Relaxed structures from a DFT study of Al on Zn's site next to interstitial O in InGaZnO4 (P2/m)

They can include metastable forms and reference structures, such as a clean host or a free molecule. Learned potentials proposed many of the starting structures, and made any amorphous part.

A periodic cell (AlGa24In24O97Zn23, charge +1), relaxed in HSE06:
169
Lattice="-9.4983 3.2922 -8.6329 -2.0037 -9.8765 8.6329 -7.7547 6.5843 8.6329" pbc="T T T"
O -11.421 4.972 -5.388
O -8.621 3.315 -5.311
In -10.509 -0.004 -4.316
In -7.632 1.645 -4.331
In -10.485 3.277 -4.242
O -6.66 0 -3.331
O -12.397 3.302 -3.3
O -9.568 -1.652 -3.19
O -9.545 1.631 -3.173
Zn -12.45 -0.025 -1.317
Zn -6.697 -0.012 -1.349
Ga -3.809 1.629 -1.322
Zn -12.444 3.289 -1.307
Zn -6.667 3.282 -1.314
Zn -12.442 6.592 -1.275
Ga -9.585 -1.65 -1.249
Ga -9.549 1.635 -1.225
Ga -9.543 4.936 -1.196
Ga -15.33 8.236 -1.231
O -10.632 -3.283 -1.129
O -4.707 -0.012 -1.075
O -7.733 -1.654 -0.959
O -10.477 -0.003 -1.026
O -13.46 1.636 -0.95
O -10.459 3.283 -1.029
O -7.702 1.641 -0.921
O -13.472 4.94 -0.936
O -12.664 -3.802 0.47
O -9.564 -4.912 0.921
O -3.798 -1.66 0.933
O -9.498 -1.623 0.901
O -9.529 1.639 0.934
O -3.758 1.586 0.861
O -15.303 4.946 0.922
O -9.525 4.938 0.926
O -15.32 8.246 0.923
O -6.791 -3.288 1.043
O -1.074 -0.073 0.996
O -6.77 -0.002 1.025
O -12.549 0.086 1.022
O -12.539 3.321 1.03
O -6.742 3.283 1.036
O -12.544 6.597 1.03
Ga -7.704 -4.932 1.227
Ga -7.667 -1.632 1.239
Ga -7.68 1.647 1.226
Ga -13.462 4.957 1.234
Zn -10.582 -6.571 1.33
Zn -4.816 -3.301 1.324
O -12.219 -2.778 1.34
Ga -1.97 -1.713 1.25
Zn -10.554 0.002 1.34
Zn -4.82 -0.029 1.314
Ga -13.461 1.712 1.264
Zn -10.553 3.289 1.308
Zn -16.323 6.587 1.321
Ga -2.033 1.429 1.43
Zn -10.314 -3.249 1.517
Ga -13.488 -1.423 1.484
O -7.722 -4.931 3.179
O -7.706 -1.64 3.189
O -1.949 -1.63 3.201
O -13.45 1.65 3.208
O -7.687 1.639 3.171
O -13.468 4.938 3.173
O -7.684 4.923 3.163
O -13.483 8.239 3.155
O -4.853 -3.288 3.312
O -13.476 -1.573 3.341
O -10.621 -0.022 3.33
O -4.83 0.025 3.309
O -16.359 3.293 3.313
O -10.612 3.279 3.29
O -4.811 3.299 3.305
O -16.371 6.585 3.31
O -10.606 6.585 3.304
O -10.572 -3.293 3.436
In -6.767 -6.582 4.267
In -3.883 -4.932 4.332
In -6.75 -3.289 4.307
In -3.876 -1.639 4.317
In -6.744 0.004 4.307
In -9.622 1.644 4.29
In -15.385 1.654 4.321
In -12.507 3.301 4.31
In -6.746 3.291 4.286
In -15.392 4.94 4.319
In -9.63 4.922 4.279
In -12.526 6.577 4.272
In -9.615 -4.949 4.39
In -12.482 -3.266 4.425
In -15.402 -1.63 4.406
In -9.607 -1.629 4.393
In -12.495 0.043 4.432
In -3.893 1.659 4.381
O -8.647 -6.6 5.329
O -2.905 -3.285 5.321
O -8.637 0.024 5.329
O -14.405 3.299 5.316
O -8.647 3.283 5.289
O -5.898 -8.234 5.374
O -2.887 -6.579 5.401
O -5.814 -4.949 5.424
O -14.401 -3.289 5.363
O -8.613 -3.29 5.361
O -5.806 -1.639 5.432
O -14.427 0.042 5.376
O -17.325 1.648 5.444
O -5.815 1.656 5.444
O -11.56 4.936 5.413
O -11.555 -4.944 5.488
O -11.538 -1.625 5.499
O -11.534 1.675 5.46
O -3.95 -8.2 7.228
Al -2.98 -6.655 7.234
Zn -8.656 -3.296 7.343
Zn -8.689 0.001 7.321
Zn -14.456 3.294 7.297
Zn -8.702 3.272 7.271
Zn -8.713 6.539 7.271
Ga -5.745 -4.969 7.362
Ga -11.544 -1.638 7.447
Ga -5.795 -1.647 7.375
Zn -14.462 0.026 7.355
Ga -5.817 1.65 7.397
Ga -17.36 1.661 7.383
Ga -11.553 1.651 7.411
Ga -11.564 4.924 7.352
O -3.867 -5.102 7.52
O -6.681 -6.593 7.616
O -12.46 -3.291 7.605
O -6.654 -3.322 7.608
O -18.248 0.01 7.603
O -12.47 0.01 7.592
O -6.711 -0.007 7.592
O -12.478 3.29 7.592
O -6.734 3.294 7.595
O -9.691 -4.945 7.718
O -9.691 -1.651 7.719
O -15.487 -1.634 7.712
O -9.712 1.639 7.718
O -15.517 1.674 7.72
O -9.729 4.906 7.681
O -5.707 -4.931 9.545
O -11.539 -1.641 9.557
O -5.792 -1.635 9.574
O -11.55 1.641 9.569
O -8.774 -3.29 9.684
O -14.542 0.011 9.669
O -8.792 -0.006 9.696
O -8.802 3.262 9.701
Zn -6.756 -6.601 9.94
Ga -9.676 -4.95 9.861
Zn -6.801 -3.288 9.949
Ga -15.475 -1.636 9.856
Ga -9.697 -1.648 9.895
Ga -9.711 1.626 9.889
Zn -12.56 -3.29 9.961
Zn -12.559 -0.002 9.983
Zn -6.816 0.007 9.957
O -9.727 -1.636 11.842
O -9.726 1.628 11.843
O -6.842 -3.301 11.945
O -12.577 -0.012 11.969
In -8.757 -3.296 12.919
In -8.758 -0.003 12.943
In -11.653 -1.669 13.021
O -10.639 -3.345 13.913
O -7.826 -4.94 14.083

A periodic cell (AlGa24In24O97Zn23, charge -1), relaxed in HSE06:
169
Lattice="-9.4983 3.2922 -8.6329 -2.0037 -9.8765 8.6329 -7.7547 6.5843 8.6329" pbc="T T T"
O -11.455 4.933 -5.446
O -8.645 3.365 -5.332
In -7.615 1.657 -4.527
In -10.489 0.003 -4.35
In -10.498 3.3 -4.292
O -6.682 0.021 -3.396
O -12.403 3.273 -3.303
O -9.536 -1.638 -3.241
O -9.529 1.648 -3.238
Zn -6.711 0.033 -1.418
Zn -6.709 3.288 -1.365
Ga -9.538 -1.592 -1.296
Zn -12.395 -0.06 -1.338
Ga -9.536 1.666 -1.301
Zn -12.441 3.266 -1.308
Zn -12.5 6.601 -1.304
Ga -3.785 1.608 -1.231
Ga -9.561 4.955 -1.236
O -10.45 -3.211 -1.071
O -10.438 0.03 -1.08
O -4.746 -0.014 -1.056
O -10.454 3.293 -1.068
O -13.497 4.909 -0.955
O -7.714 -1.598 -0.944
O -13.41 1.566 -0.911
O -7.713 1.65 -0.924
O -9.545 -1.609 0.943
O -3.802 -1.638 0.914
O -3.789 1.626 0.921
O -9.549 1.658 0.948
O -9.549 4.938 0.921
O -15.283 4.987 0.909
O -9.526 -4.86 1.014
O -12.52 -3.319 1.047
O -1.051 -0.038 0.994
O -12.529 3.285 1.022
O -12.532 6.606 0.98
O -6.821 -3.256 1.091
O -12.502 -0.043 1.06
O -6.81 0.022 1.094
O -6.797 3.29 1.056
Zn -16.347 6.676 1.124
Ga -13.43 -1.676 1.249
Ga -13.417 1.61 1.244
Ga -13.455 4.951 1.2
Zn -10.541 -6.528 1.276
Ga -7.706 -4.908 1.266
Zn -4.847 -3.28 1.307
Ga -1.972 -1.657 1.265
Ga -7.718 -1.619 1.267
Zn -4.834 -0.005 1.318
Ga -7.719 1.658 1.271
O -15.234 8.31 1.299
Zn -10.547 -3.25 1.363
Zn -10.542 0.019 1.383
Zn -10.556 3.293 1.357
O -13.425 4.953 3.14
O -7.677 -4.952 3.216
O -13.447 -1.658 3.197
O -7.713 -1.634 3.221
O -1.958 -1.633 3.189
O -13.395 1.638 3.191
O -7.729 1.672 3.24
O -16.369 3.306 3.214
O -7.72 4.914 3.203
O -16.402 6.58 3.215
O -13.324 8.236 3.216
O -4.844 -3.307 3.297
O -4.855 -0.014 3.307
O -10.567 3.294 3.35
O -4.871 3.276 3.325
O -10.579 6.571 3.319
O -10.605 -3.255 3.353
O -10.592 0.017 3.367
In -15.376 1.654 4.188
In -15.392 4.961 4.192
In -3.867 -4.95 4.299
In -9.627 -4.928 4.316
In -12.507 -3.292 4.34
In -6.75 -3.31 4.285
In -15.378 -1.653 4.29
In -3.865 -1.661 4.291
In -12.512 -0.003 4.337
In -6.756 -0.005 4.319
In -3.873 1.634 4.323
In -12.514 3.304 4.278
In -12.494 6.583 4.321
In -6.735 -6.593 4.368
In -9.625 -1.632 4.382
In -9.638 1.656 4.418
In -6.772 3.275 4.361
In -9.63 4.942 4.381
O -14.441 3.315 5.235
O -8.674 -6.611 5.283
O -2.875 -6.595 5.31
O -14.416 -3.284 5.335
O -8.633 -3.299 5.341
O -2.887 -3.308 5.306
O -14.442 0.014 5.298
O -5.769 -1.71 5.399
O -8.639 0.002 5.366
O -5.76 1.612 5.428
O -17.283 1.69 5.352
O -11.621 1.667 5.433
O -11.603 4.935 5.427
O -5.772 -8.254 5.468
O -5.779 -4.952 5.451
O -11.561 -4.921 5.455
O -11.569 -1.638 5.462
O -8.671 3.332 5.466
Zn -14.508 3.348 7.213
Zn -2.931 -6.635 7.299
Zn -8.702 -3.261 7.326
Ga -5.714 -1.842 7.304
Ga -17.355 -1.412 7.264
Zn -14.494 0.023 7.299
Ga -17.268 1.794 7.28
Ga -5.786 -5.016 7.395
Ga -11.562 -1.627 7.404
Zn -8.604 0.203 7.373
Ga -5.85 1.404 7.384
Ga -11.696 1.681 7.368
Al -8.668 3.273 7.386
Ga -11.608 4.912 7.377
Zn -8.64 6.45 7.371
O -7.559 1.906 7.495
O -6.729 -6.63 7.571
O -6.699 -3.389 7.618
O -12.487 -3.281 7.584
O -12.521 0.004 7.564
O -18.163 0.242 7.599
O -12.589 3.321 7.599
O -9.782 4.798 7.586
O -3.944 -8.282 7.708
O -3.943 -4.978 7.704
O -9.715 -4.937 7.698
O -15.569 -1.609 7.716
O -9.708 -1.59 7.697
O -6.567 -0.318 7.685
O -15.464 1.709 7.682
O -9.927 1.875 7.668
O -7.275 4.312 7.881
O -11.565 -1.637 9.539
O -5.773 -5.003 9.57
O -14.549 0.036 9.644
O -8.83 0.046 9.612
O -11.63 1.635 9.598
O -8.893 3.289 9.635
O -8.804 -3.294 9.663
O -5.743 -1.731 9.739
Ga -9.707 -1.62 9.809
Zn -6.785 -0.025 9.838
Ga -9.78 1.663 9.836
Ga -3.944 -8.254 9.863
Ga -9.711 -4.942 9.881
Zn -6.804 -3.341 9.926
Ga -15.431 -1.617 9.9
Zn -6.826 -6.618 9.974
Zn -12.565 -3.289 9.962
Zn -12.594 -0.009 9.984
O -9.716 -1.639 11.773
O -9.727 1.649 11.796
O -6.875 -3.329 11.918
O -12.603 -0.023 11.965
In -8.771 -3.274 12.882
In -8.752 0.02 12.874
In -11.617 -1.658 12.968
O -7.816 -4.919 14.026
O -10.622 -3.294 13.978

A periodic cell (AlGa24In24O97Zn23, charge +1), relaxed in DD-r2SCAN (24.7% exact exchange):
169
Lattice="-9.4467 3.2725 -8.5453 -1.9887 -9.8174 8.5453 -7.7065 6.545 8.5453" pbc="T T T"
O -8.576 3.297 -5.261
O -11.359 4.943 -5.332
In -10.451 -0.003 -4.271
In -7.591 1.635 -4.288
In -10.428 3.258 -4.196
O -6.625 0 -3.292
O -12.329 3.281 -3.261
O -9.516 -1.642 -3.154
O -9.492 1.62 -3.138
Zn -12.38 -0.024 -1.293
Zn -6.659 -0.01 -1.327
Ga -3.791 1.619 -1.299
Zn -12.372 3.271 -1.284
Zn -6.629 3.262 -1.292
Zn -12.37 6.554 -1.255
Ga -9.531 -1.64 -1.229
Ga -9.498 1.624 -1.207
Ga -9.492 4.906 -1.18
Ga -15.246 8.188 -1.213
O -10.567 -3.262 -1.11
O -4.683 -0.013 -1.057
O -10.418 -0.004 -1.014
O -10.4 3.263 -1.016
O -7.689 -1.644 -0.949
O -13.387 1.629 -0.94
O -7.661 1.632 -0.911
O -13.398 4.913 -0.929
O -12.574 -3.788 0.474
O -3.733 1.579 0.848
O -9.506 -4.886 0.91
O -9.443 -1.613 0.892
O -3.777 -1.649 0.926
O -9.476 1.628 0.927
O -15.213 4.916 0.914
O -9.471 4.908 0.92
O -15.231 8.197 0.916
O -6.755 -3.268 1.031
O -1.07 -0.073 0.979
O -6.733 -0.001 1.013
O -12.479 0.085 1.005
O -12.467 3.302 1.016
O -6.706 3.264 1.024
O -12.472 6.558 1.018
Ga -7.658 -4.904 1.211
Ga -1.958 -1.705 1.23
Ga -7.623 -1.622 1.22
Ga -7.637 1.638 1.209
Ga -13.383 1.701 1.243
Ga -13.383 4.928 1.217
Zn -10.525 -6.532 1.308
Zn -4.792 -3.281 1.301
O -12.144 -2.755 1.335
Zn -10.499 -0.001 1.318
Zn -4.795 -0.026 1.291
Zn -10.496 3.269 1.288
Zn -16.231 6.548 1.3
Ga -2.021 1.419 1.414
Zn -10.254 -3.234 1.493
Ga -13.412 -1.417 1.454
O -7.677 -4.901 3.146
O -7.643 1.629 3.137
O -13.39 4.908 3.139
O -7.64 4.893 3.131
O -13.405 8.19 3.122
O -7.662 -1.631 3.155
O -1.936 -1.619 3.165
O -13.372 1.639 3.171
O -4.826 -3.267 3.275
O -13.402 -1.563 3.301
O -10.562 -0.024 3.292
O -4.801 0.027 3.271
O -16.264 3.273 3.275
O -10.551 3.26 3.255
O -4.783 3.278 3.269
O -16.277 6.545 3.273
O -10.545 6.547 3.271
O -10.508 -3.275 3.4
In -6.727 -6.542 4.226
In -9.567 1.634 4.246
In -6.707 3.271 4.244
In -9.574 4.892 4.238
In -12.453 6.538 4.23
In -9.56 -4.919 4.35
In -3.86 -4.902 4.284
In -6.711 -3.27 4.265
In -3.854 -1.629 4.273
In -6.705 0.005 4.262
In -15.296 1.644 4.277
In -3.87 1.65 4.342
In -12.435 3.281 4.267
In -15.303 4.91 4.276
In -12.41 -3.244 4.374
In -15.313 -1.62 4.363
In -9.551 -1.619 4.351
In -12.424 0.043 4.385
O -8.597 3.262 5.241
O -5.866 -8.184 5.326
O -8.597 -6.561 5.279
O -2.868 -6.534 5.349
O -14.316 -3.268 5.312
O -8.561 -3.27 5.312
O -2.889 -3.266 5.273
O -14.344 0.042 5.325
O -8.586 0.025 5.279
O -14.321 3.279 5.266
O -11.489 -4.913 5.435
O -5.776 -4.919 5.376
O -11.473 -1.614 5.445
O -5.772 -1.628 5.38
O -17.225 1.638 5.392
O -5.783 1.646 5.393
O -11.467 1.666 5.408
O -11.494 4.907 5.364
O -3.927 -8.151 7.156
Al -2.958 -6.615 7.167
Zn -14.369 3.273 7.231
Zn -8.649 3.25 7.207
Zn -8.661 6.499 7.21
Ga -5.712 -4.939 7.298
Zn -8.603 -3.277 7.279
Ga -5.764 -1.637 7.307
Zn -14.374 0.025 7.288
Zn -8.636 0 7.255
Ga -11.488 1.64 7.341
Ga -5.785 1.64 7.329
Ga -17.258 1.651 7.316
Ga -11.499 4.894 7.286
Ga -11.479 -1.629 7.375
O -6.643 -6.553 7.542
O -3.844 -5.073 7.465
O -12.387 -3.271 7.532
O -6.615 -3.301 7.535
O -18.14 0.011 7.53
O -12.396 0.009 7.519
O -6.672 -0.006 7.52
O -12.405 3.269 7.52
O -6.693 3.275 7.522
O -9.636 -4.916 7.638
O -15.398 -1.623 7.632
O -9.637 -1.642 7.639
O -9.657 1.627 7.641
O -15.425 1.663 7.64
O -9.675 4.873 7.605
O -5.676 -4.903 9.447
O -11.469 -1.632 9.462
O -5.756 -1.627 9.478
O -11.481 1.631 9.476
O -8.724 -3.27 9.584
O -14.456 0.01 9.571
O -8.74 -0.008 9.596
O -8.748 3.241 9.598
Zn -6.719 -6.562 9.833
Ga -9.618 -4.921 9.758
Zn -6.763 -3.27 9.842
Ga -15.381 -1.626 9.752
Ga -9.639 -1.639 9.792
Zn -6.776 0.006 9.847
Ga -9.651 1.616 9.782
Zn -12.487 -3.271 9.855
Zn -12.486 -0.004 9.876
O -9.67 -1.627 11.722
O -9.665 1.621 11.719
O -6.801 -3.282 11.821
O -12.501 -0.013 11.847
In -8.703 -3.276 12.79
In -8.704 -0.002 12.809
In -11.583 -1.659 12.897
O -10.573 -3.327 13.78
O -7.778 -4.911 13.944

A periodic cell (AlGa24In24O97Zn23, charge -1), relaxed in DD-r2SCAN (24.7% exact exchange):
169
Lattice="-9.4467 3.2725 -8.5453 -1.9887 -9.8174 8.5453 -7.7065 6.545 8.5453" pbc="T T T"
O -11.385 4.9 -5.401
O -8.573 3.3 -5.295
In -7.592 1.643 -4.37
In -10.439 0.007 -4.314
In -10.441 3.276 -4.275
O -6.647 0.007 -3.333
O -12.329 3.257 -3.268
O -9.484 -1.618 -3.206
O -9.489 1.64 -3.185
Zn -6.684 0.037 -1.363
Ga -9.489 -1.572 -1.271
Zn -12.331 -0.062 -1.31
Ga -9.491 1.663 -1.257
Zn -12.365 3.248 -1.293
Zn -6.661 3.279 -1.318
Zn -12.402 6.554 -1.29
Ga -3.762 1.591 -1.209
Ga -9.497 4.923 -1.229
O -10.385 0.036 -1.051
O -10.384 -3.184 -1.044
O -4.738 -0.007 -1.029
O -10.395 3.283 -1.04
O -7.676 -1.589 -0.924
O -13.336 1.566 -0.899
O -7.676 1.652 -0.916
O -13.41 4.884 -0.934
O -9.49 -1.593 0.942
O -3.767 1.615 0.923
O -9.492 1.653 0.945
O -15.174 4.944 0.941
O -9.486 4.912 0.929
O -12.45 -3.305 1.028
O -3.822 -1.626 0.953
O -1.046 -0.054 0.992
O -12.434 -0.045 1.048
O -12.454 3.264 1.015
O -6.756 3.276 1.047
O -12.449 6.562 0.984
O -15.157 8.212 1.011
O -9.466 -4.832 1.073
O -6.787 -3.232 1.095
O -6.783 0.028 1.084
Zn -16.287 6.587 1.118
Zn -10.478 -6.502 1.248
Ga -13.353 -1.671 1.236
Ga -1.992 -1.65 1.224
Ga -13.338 1.601 1.221
Ga -13.36 4.919 1.195
Ga -7.657 -4.879 1.256
Zn -4.831 -3.266 1.307
Zn -10.489 -3.227 1.34
Ga -7.676 -1.607 1.266
Zn -4.821 0.006 1.315
Ga -7.674 1.658 1.275
Zn -10.495 3.282 1.335
Zn -10.486 0.021 1.361
O -13.325 1.629 3.148
O -13.344 4.924 3.118
O -7.617 -4.925 3.194
O -13.373 -1.649 3.167
O -7.67 -1.617 3.203
O -1.954 -1.627 3.153
O -7.679 1.672 3.219
O -16.276 3.287 3.179
O -7.672 4.885 3.189
O -16.293 6.568 3.18
O -13.323 8.187 3.162
O -4.82 -3.296 3.281
O -10.543 -3.228 3.319
O -10.528 0.015 3.333
O -4.837 -0.004 3.289
O -10.515 3.278 3.312
O -4.849 3.261 3.304
O -10.526 6.539 3.289
In -15.285 1.644 4.145
In -15.305 4.933 4.145
In -9.566 -4.902 4.245
In -12.446 3.282 4.239
In -6.704 -6.558 4.316
In -3.851 -4.926 4.279
In -12.43 -3.275 4.289
In -6.71 -3.289 4.265
In -3.847 -1.651 4.253
In -15.295 -1.643 4.282
In -12.44 -0.005 4.289
In -6.718 -0.001 4.297
In -3.848 1.627 4.278
In -9.583 4.914 4.336
In -12.434 6.549 4.267
In -9.567 -1.619 4.356
In -9.589 1.646 4.365
In -6.73 3.272 4.356
O -14.35 0.027 5.25
O -14.364 3.297 5.188
O -8.621 -6.559 5.253
O -2.857 -6.559 5.274
O -14.318 -3.278 5.28
O -8.589 -3.284 5.292
O -2.869 -3.288 5.264
O -8.586 0.021 5.337
O -17.172 1.694 5.301
O -5.758 -8.207 5.409
O -11.484 -4.908 5.388
O -5.749 -4.931 5.41
O -5.735 -1.694 5.367
O -11.501 -1.627 5.413
O -5.734 1.613 5.398
O -11.559 1.656 5.384
O -8.647 3.292 5.412
O -11.553 4.91 5.373
Zn -14.396 0.03 7.231
Ga -17.147 1.808 7.2
Zn -14.428 3.332 7.151
Zn -2.911 -6.618 7.251
Ga -5.753 -4.988 7.335
Zn -8.648 -3.237 7.264
Ga -5.692 -1.819 7.268
Ga -11.484 -1.616 7.339
Ga -17.237 -1.399 7.303
Zn -8.538 0.238 7.322
Ga -5.799 1.412 7.321
Ga -11.622 1.667 7.307
Al -8.655 3.272 7.301
Ga -11.599 4.884 7.301
Zn -8.534 6.312 7.315
O -6.681 -6.597 7.509
O -6.663 -3.368 7.546
O -12.395 -3.266 7.51
O -12.439 0.001 7.504
O -7.459 2.003 7.542
O -12.528 3.286 7.531
O -3.917 -8.265 7.629
O -3.919 -4.955 7.629
O -9.655 -4.901 7.629
O -15.421 -1.61 7.6
O -9.642 -1.574 7.624
O -6.547 -0.285 7.594
O -18.009 0.284 7.554
O -15.365 1.703 7.63
O -9.849 1.84 7.58
O -9.819 4.734 7.56
O -7.407 4.477 7.651
O -5.737 -4.973 9.478
O -11.486 -1.626 9.451
O -8.772 0.05 9.523
O -11.553 1.628 9.497
O -8.749 -3.272 9.574
O -5.71 -1.723 9.601
O -14.469 0.026 9.558
O -8.839 3.271 9.559
Ga -3.912 -8.22 9.741
Ga -9.641 -1.61 9.719
Zn -6.743 -0.024 9.74
Ga -9.717 1.653 9.748
Ga -9.648 -4.908 9.794
Zn -6.767 -3.326 9.833
Ga -15.344 -1.622 9.78
Zn -6.781 -6.58 9.88
Zn -12.48 -3.267 9.859
Zn -12.52 -0.011 9.877
O -9.652 -1.635 11.668
O -9.673 1.637 11.684
O -6.833 -3.309 11.806
O -12.529 -0.031 11.847
In -8.701 0.02 12.748
In -8.71 -3.263 12.795
In -11.545 -1.653 12.854
O -7.749 -4.885 13.934
O -10.565 -3.285 13.855

A periodic cell (AlGa24In24O97Zn23, charge +1), relaxed in r2SCAN:
169
Lattice="-9.5138 3.2959 -8.5977 -2.0024 -9.8877 8.5977 -7.7605 6.5918 8.5977" pbc="T T T"
O -11.442 4.974 -5.363
O -8.636 3.321 -5.299
In -10.525 -0.003 -4.298
In -7.645 1.647 -4.314
In -10.502 3.281 -4.22
O -6.671 0 -3.306
O -12.418 3.303 -3.272
O -9.582 -1.653 -3.172
O -9.558 1.631 -3.154
Zn -12.469 -0.023 -1.298
Zn -6.706 -0.011 -1.332
Ga -3.817 1.629 -1.302
Zn -12.46 3.296 -1.288
Zn -6.674 3.286 -1.296
Zn -12.458 6.602 -1.262
Ga -9.599 -1.651 -1.234
Ga -9.565 1.636 -1.21
Ga -9.56 4.943 -1.185
Ga -15.355 8.248 -1.217
O -10.647 -3.283 -1.114
O -4.721 -0.014 -1.06
O -7.74 -1.656 -0.951
O -10.497 -0.003 -1.014
O -10.478 3.287 -1.018
O -13.479 1.641 -0.941
O -7.712 1.643 -0.915
O -13.489 4.949 -0.932
O -12.674 -3.83 0.464
O -9.579 -4.92 0.913
O -3.807 -1.663 0.926
O -9.514 -1.624 0.895
O -9.545 1.639 0.93
O -3.764 1.586 0.851
O -9.54 4.944 0.924
O -15.324 4.952 0.917
O -15.342 8.257 0.92
O -6.797 -3.292 1.032
O -1.073 -0.076 0.979
O -6.776 -0.002 1.013
O -12.56 0.083 1.004
O -12.55 3.325 1.016
O -6.747 3.287 1.024
O -12.555 6.605 1.02
Ga -7.712 -4.938 1.217
Ga -1.972 -1.719 1.234
Ga -7.676 -1.634 1.224
Ga -7.689 1.649 1.212
Ga -13.476 1.712 1.246
Ga -13.476 4.963 1.219
Zn -10.6 -6.578 1.315
Zn -4.826 -3.305 1.307
Zn -10.572 0.001 1.324
Zn -4.83 -0.03 1.298
Zn -10.569 3.292 1.292
Zn -16.345 6.595 1.305
O -12.227 -2.789 1.37
Ga -2.039 1.421 1.424
Zn -10.323 -3.257 1.501
Ga -13.502 -1.433 1.45
O -7.694 4.929 3.146
O -13.5 8.249 3.139
O -7.732 -4.936 3.163
O -7.716 -1.642 3.171
O -1.951 -1.631 3.182
O -7.697 1.641 3.153
O -13.466 1.651 3.186
O -13.485 4.943 3.155
O -4.86 -3.29 3.288
O -13.498 -1.571 3.316
O -10.635 -0.024 3.306
O -4.835 0.027 3.286
O -16.378 3.297 3.288
O -10.626 3.283 3.267
O -4.816 3.302 3.282
O -16.391 6.593 3.286
O -10.619 6.594 3.284
O -10.576 -3.299 3.418
In -6.774 -6.588 4.252
In -3.887 -4.936 4.308
In -6.757 -3.293 4.292
In -3.881 -1.641 4.301
In -6.752 0.004 4.288
In -9.635 1.645 4.271
In -15.404 1.657 4.302
In -12.523 3.305 4.292
In -6.754 3.295 4.268
In -15.41 4.946 4.301
In -9.642 4.927 4.263
In -12.541 6.585 4.256
In -9.626 -4.954 4.38
In -12.498 -3.265 4.393
In -15.42 -1.631 4.387
In -9.617 -1.63 4.379
In -12.512 0.043 4.409
In -3.897 1.662 4.369
O -8.656 -6.609 5.32
O -14.416 -3.29 5.35
O -2.91 -3.29 5.313
O -8.646 0.026 5.319
O -14.423 3.303 5.305
O -8.658 3.286 5.279
O -5.907 -8.243 5.362
O -2.889 -6.578 5.384
O -5.815 -4.954 5.414
O -8.619 -3.293 5.354
O -5.812 -1.64 5.417
O -14.445 0.044 5.364
O -17.346 1.651 5.427
O -11.546 1.678 5.443
O -5.824 1.659 5.429
O -11.574 4.942 5.399
O -11.571 -4.947 5.471
O -11.553 -1.626 5.479
O -3.951 -8.209 7.198
Al -2.977 -6.66 7.212
Ga -5.75 -4.974 7.349
Zn -8.663 -3.299 7.329
Zn -14.477 0.027 7.335
Zn -8.698 0 7.303
Zn -14.471 3.296 7.278
Zn -8.71 3.273 7.253
Ga -11.581 4.928 7.334
Zn -8.724 6.545 7.259
Ga -11.561 -1.64 7.421
Ga -5.806 -1.648 7.358
Ga -17.381 1.665 7.364
Ga -11.57 1.652 7.388
Ga -5.827 1.653 7.377
O -3.865 -5.107 7.521
O -6.692 -6.601 7.596
O -12.479 -3.294 7.585
O -6.666 -3.325 7.588
O -18.275 0.012 7.583
O -12.49 0.009 7.57
O -6.724 -0.005 7.572
O -12.498 3.292 7.571
O -6.746 3.299 7.574
O -9.701 -4.951 7.686
O -9.702 -1.653 7.688
O -15.504 -1.634 7.681
O -9.722 1.64 7.69
O -15.531 1.676 7.689
O -9.74 4.907 7.654
O -5.718 -4.939 9.502
O -11.553 -1.643 9.519
O -5.799 -1.638 9.532
O -11.565 1.643 9.531
O -8.778 -3.293 9.636
O -14.553 0.012 9.624
O -8.796 -0.007 9.65
O -8.804 3.264 9.652
Ga -9.684 -4.956 9.813
Ga -9.706 -1.65 9.847
Ga -15.489 -1.638 9.808
Ga -9.718 1.627 9.837
Zn -6.764 -6.611 9.891
Zn -12.574 -3.294 9.911
Zn -6.807 -3.294 9.899
Zn -12.574 -0.003 9.932
Zn -6.823 0.007 9.904
O -9.739 -1.639 11.791
O -9.733 1.633 11.787
O -6.848 -3.305 11.886
O -12.589 -0.013 11.912
In -8.764 -3.299 12.868
In -8.765 -0.002 12.887
In -11.664 -1.67 12.975
O -10.647 -3.351 13.871
O -7.833 -4.945 14.032
